Relaxed structures: I4/mmm Na4OI2(001) on P42/mnm SnO2(100)

2 cells of Na4OI2(001) on 3 of SnO2(100), with [010] along [010]; the film is strained by +4.5% and +3.3% in the plane and −1.9% along its normal. The learned potential PET-MAD placed the film on the substrate, for up to three pairs of terminations. DFT then relaxed up to 6 Å on each side of the interface, with the rest of the substrate held and the rest of the film rigid, and the same atoms of each slab alone.

The interface (12 I, 24 Na, 54 O and 24 Sn atoms), relaxed in r2SCAN+rVV10:
114
Lattice="0 4.7519 0 -9.6145 0 0 0 0 56" pbc="T T F"
O -6.41 1.725 7.492
O -3.206 1.725 7.492
O -0.001 1.725 7.492
Sn -8.013 2.321 8.526
Sn -4.808 2.321 8.526
Sn -1.603 2.321 8.526
O -6.41 3.425 9.386
O -3.205 3.425 9.386
O 0 3.425 9.386
O -8.013 0.973 10.043
O -4.809 0.973 10.043
O -1.604 0.973 10.043
Sn -6.411 0.005 10.928
Sn -3.206 0.005 10.928
Sn -0.001 0.005 10.928
O -8.013 3.822 11.836
O -4.809 3.822 11.836
O -1.604 3.822 11.836
O -6.41 1.451 12.387
O -3.205 1.451 12.387
O 0 1.451 12.387
Sn -8.012 2.376 13.3
Sn -4.807 2.376 13.3
Sn -1.602 2.376 13.3
O -6.41 3.3 14.223
O -3.205 3.3 14.223
O 0 3.3 14.223
O -8.012 0.923 14.752
O -4.807 0.923 14.752
O -1.602 0.923 14.752
Sn -6.41 0 15.676
Sn -3.205 0 15.676
Sn 0 0 15.676
O -8.012 3.828 16.599
O -4.807 3.828 16.599
O -1.602 3.828 16.599
O -6.41 1.452 17.128
O -3.205 1.452 17.128
O 0 1.452 17.128
Sn -8.012 2.376 18.052
Sn -4.807 2.376 18.052
Sn -1.602 2.376 18.052
O -6.41 3.3 18.976
O -3.205 3.3 18.976
O 0 3.3 18.976
O -8.012 0.923 19.504
O -4.807 0.923 19.504
O -1.602 0.923 19.504
Sn -6.41 0 20.428
Sn -3.205 0 20.428
Sn 0 0 20.428
O -8.005 3.821 21.343
O -4.814 3.821 21.343
O -1.603 3.819 21.32
O -9.599 1.429 21.904
O -6.409 1.448 21.912
O -3.22 1.43 21.904
Sn -7.995 2.392 22.824
Sn -4.824 2.392 22.825
Sn -1.603 2.379 22.763
O -3.203 3.364 23.634
O -0.001 3.364 23.633
O -6.41 3.374 23.758
O -1.603 1.08 24.327
O -8.008 1.058 24.385
O -4.811 1.058 24.386
Sn -3.188 4.707 25.129
Sn -0.016 4.707 25.127
Sn -6.41 4.723 25.327
O -1.601 3.971 26.099
O -8.098 4.01 26.216
O -4.723 4.01 26.217
I -6.415 1.541 28.145
I -1.613 1.544 28.44
Na -8.835 3.828 28.4
Na -4.001 3.829 28.403
Na -8.826 1.506 30.643
Na -4.012 1.507 30.644
Na -6.418 3.913 30.636
Na -1.611 3.902 30.633
O -8.787 3.884 30.651
O -4.05 3.884 30.653
Na -8.822 3.887 32.878
Na -4.014 3.887 32.878
I -6.419 1.511 32.984
I -1.611 1.511 32.984
I -8.823 3.887 36.049
I -4.016 3.887 36.049
Na -6.418 1.51 36.155
Na -1.611 1.51 36.155
Na -8.82 1.509 38.378
O -6.418 1.511 38.378
Na -4.013 1.509 38.378
O -1.61 1.511 38.378
Na -6.422 3.888 38.378
Na -1.614 3.888 38.378
Na -6.418 1.511 40.601
Na -1.611 1.511 40.601
I -8.822 3.887 40.707
I -4.015 3.887 40.707
I -6.419 1.511 43.771
I -1.612 1.511 43.771
Na -8.822 3.886 43.878
Na -4.014 3.886 43.878
Na -8.817 1.517 46.098
Na -4.009 1.517 46.098
O -8.818 3.888 46.096
Na -6.416 3.884 46.096
O -4.011 3.888 46.096
Na -1.608 3.884 46.096
Na -8.82 3.884 48.301
Na -4.012 3.884 48.301
I -6.424 1.511 48.444
I -1.616 1.511 48.444

The strained slab of I4/mmm Na4OI2(001) alone (12 I, 24 Na and 6 O atoms), relaxed in r2SCAN+rVV10:
42
Lattice="0 4.7519 0 -9.6145 0 0 0 0 33.6" pbc="T T F"
I -6.421 1.563 6.733
I -1.614 1.563 6.733
Na -8.822 3.938 6.877
Na -4.014 3.938 6.877
Na -8.825 1.564 9.085
Na -4.018 1.564 9.085
O -8.822 3.94 9.082
Na -6.416 3.938 9.083
O -4.014 3.94 9.082
Na -1.609 3.938 9.083
Na -8.822 3.938 11.3
Na -4.015 3.938 11.3
I -6.419 1.562 11.406
I -1.612 1.562 11.406
I -8.823 3.938 14.471
I -4.016 3.938 14.471
Na -6.418 1.562 14.577
Na -1.611 1.562 14.577
Na -8.821 1.561 16.8
O -6.418 1.562 16.8
Na -4.013 1.561 16.8
O -1.611 1.562 16.8
Na -6.422 3.939 16.8
Na -1.615 3.939 16.8
Na -6.418 1.562 19.023
Na -1.611 1.562 19.023
I -8.823 3.938 19.129
I -4.016 3.938 19.129
I -6.42 1.562 22.193
I -1.612 1.562 22.193
Na -8.822 3.938 22.3
Na -4.015 3.938 22.3
Na -8.817 1.568 24.52
Na -4.01 1.568 24.52
O -8.818 3.939 24.518
Na -6.416 3.935 24.518
O -4.011 3.939 24.518
Na -1.609 3.935 24.518
Na -8.82 3.935 26.723
Na -4.013 3.935 26.723
I -6.424 1.563 26.867
I -1.617 1.563 26.867
